Relaxed crystal structures

K2Mg3SiP4 (C222), relaxed in HSE06:
{"group": "C222", "cell": {"a": 5.909, "b": 13.979, "c": 5.924}, "sites": [["K", "4k", 0.25, 0.25, 0.2677], ["Mg", "2a", 0, 0, 0], ["Mg", "2b", 0, 0.5, 0], ["Mg", "2c", 0.5, 0, 0.5], ["Si", "2d", 0, 0, 0.5], ["P", "8l", 0.2231, 0.098, 0.7235]]}

Mg2ZnP2 (P3m1), relaxed in HSE06:
{"group": "P3m1", "cell": {"a": 4.03, "c": 6.531}, "sites": [["Mg", "1a", 0, 0, 0], ["Mg", "1b", "1/3", "2/3", 0.6415], ["Zn", "1c", "2/3", "1/3", 0.3667], ["P", "1b", "1/3", "2/3", 0.2486], ["P", "1c", "2/3", "1/3", 0.7739]]}

Mg3SbN (Pm-3m), relaxed in HSE06:
{"group": "Pm-3m", "cell": {"a": 4.34}, "sites": [["Sb", "1a", 0, 0, 0], ["N", "1b", 0.5, 0.5, 0.5], ["Mg", "3c", 0, 0.5, 0.5]]}

Mg2CdAs2 (P3m1), relaxed in HSE06:
{"group": "P3m1", "cell": {"a": 4.29, "c": 6.823}, "sites": [["Mg", "1a", 0, 0, 0], ["Mg", "1b", "1/3", "2/3", 0.6419], ["Cd", "1c", "2/3", "1/3", 0.3708], ["As", "1b", "1/3", "2/3", 0.2239], ["As", "1c", "2/3", "1/3", 0.7781]]}

Mg6SbAsN2 (P4/mmm), relaxed in HSE06:
{"group": "P4/mmm", "cell": {"a": 6.045, "c": 4.269}, "sites": [["Sb", "1a", 0, 0, 0], ["As", "1c", 0.5, 0.5, 0], ["N", "2e", 0, 0.5, 0.5], ["Mg", "2f", 0, 0.5, 0], ["Mg", "4k", 0.2538, 0.2538, 0.5]]}

Mg6SbPN2 (P4/mmm), relaxed in HSE06:
{"group": "P4/mmm", "cell": {"a": 6.01, "c": 4.239}, "sites": [["Sb", "1a", 0, 0, 0], ["P", "1c", 0.5, 0.5, 0], ["N", "2e", 0, 0.5, 0.5], ["Mg", "2f", 0, 0.5, 0], ["Mg", "4k", 0.2554, 0.2554, 0.5]]}

MgB2C2 (Cmce), relaxed in HSE06:
{"group": "Cmce", "cell": {"a": 10.861, "b": 9.404, "c": 7.424}, "sites": [["Mg", "8d", 0.1524, 0, 0], ["Mg", "8f", 0, 0.2784, 0.9894], ["B", "8f", 0, 0.5883, 0.2748], ["B", "8e", 0.25, 0.0939, 0.25], ["B", "16g", 0.1277, 0.3407, 0.2448], ["C", "8f", 0, 0.9205, 0.2307], ["C", "8e", 0.25, 0.9268, 0.25], ["C", "16g", 0.1244, 0.1745, 0.2244]]}

Mg2ZnPN (P4/mmm), relaxed in HSE06:
{"group": "P4/mmm", "cell": {"a": 4.199, "c": 3.964}, "sites": [["P", "1a", 0, 0, 0], ["N", "1d", 0.5, 0.5, 0.5], ["Zn", "1c", 0.5, 0.5, 0], ["Mg", "2e", 0, 0.5, 0.5]]}

Mg6SbPN2 (P4/mmm), relaxed in HSE06:
{"group": "P4/mmm", "cell": {"a": 4.245, "c": 8.496}, "sites": [["Sb", "1a", 0, 0, 0], ["P", "1b", 0, 0, 0.5], ["Mg", "1c", 0.5, 0.5, 0], ["Mg", "1d", 0.5, 0.5, 0.5], ["N", "2h", 0.5, 0.5, 0.2568], ["Mg", "4i", 0, 0.5, 0.2611]]}

Mg6SbPN2 (P4/mmm), relaxed in HSE06:
{"group": "P4/mmm", "cell": {"a": 4.243, "c": 17.009}, "sites": [["Sb", "2g", 0, 0, 0.1297], ["P", "2g", 0, 0, 0.3796], ["Mg", "2h", 0.5, 0.5, 0.1291], ["Mg", "2h", 0.5, 0.5, 0.3791], ["N", "1c", 0.5, 0.5, 0], ["N", "1d", 0.5, 0.5, 0.5], ["N", "2h", 0.5, 0.5, 0.2577], ["Mg", "2f", 0, 0.5, 0], ["Mg", "2e", 0, 0.5, 0.5], ["Mg", "4i", 0, 0.5, 0.26]]}

Mg6SbAsN2 (P4/mmm), relaxed in HSE06:
{"group": "P4/mmm", "cell": {"a": 4.273, "c": 8.548}, "sites": [["Sb", "1a", 0, 0, 0], ["As", "1b", 0, 0, 0.5], ["Mg", "1c", 0.5, 0.5, 0], ["Mg", "1d", 0.5, 0.5, 0.5], ["N", "2h", 0.5, 0.5, 0.2551], ["Mg", "4i", 0, 0.5, 0.2579]]}

Mg6SbAsN2 (P4/mmm), relaxed in HSE06:
{"group": "P4/mmm", "cell": {"a": 4.271, "c": 17.104}, "sites": [["Sb", "2g", 0, 0, 0.1284], ["As", "2g", 0, 0, 0.3783], ["Mg", "2h", 0.5, 0.5, 0.128], ["Mg", "2h", 0.5, 0.5, 0.378], ["N", "1c", 0.5, 0.5, 0], ["N", "1d", 0.5, 0.5, 0.5], ["N", "2h", 0.5, 0.5, 0.2557], ["Mg", "2f", 0, 0.5, 0], ["Mg", "2e", 0, 0.5, 0.5], ["Mg", "4i", 0, 0.5, 0.2572]]}
